Relaxed point defects in Ti5Si3 (P63/mcm)

Each is one defect in a periodic cell, named by the atoms that it adds and removes. Nearby atoms may have rearranged, and its site needn't be the most stable one. Unless it was free, the lattice is the bulk crystal's, which may come from another functional.

One interstitial He atom (HeSi6Ti10), relaxed in r2SCAN with the lattice free:
17
Lattice="0 0 5.1719 3.7361 6.4711 0 -3.7361 6.4711 0" pbc="T T T"
Ti -0.881 1.598 1.215
Si -2.206 3.893 1.215
Ti -1.75 6.414 1.215
Si 0.9 6.414 1.215
Si -2.206 8.935 1.215
Ti -0.881 11.23 1.215
Ti 0.075 4.257 2.505
Ti 0.075 8.571 2.505
Si -1.377 2.459 3.801
Ti -2.682 4.718 3.801
He -3.661 6.414 3.8
Si -0.757 6.414 3.801
Ti 1.853 6.414 3.801
Ti -2.682 8.11 3.801
Si -1.377 10.37 3.801
Ti 0.075 4.257 5.097
Ti 0.075 8.571 5.097
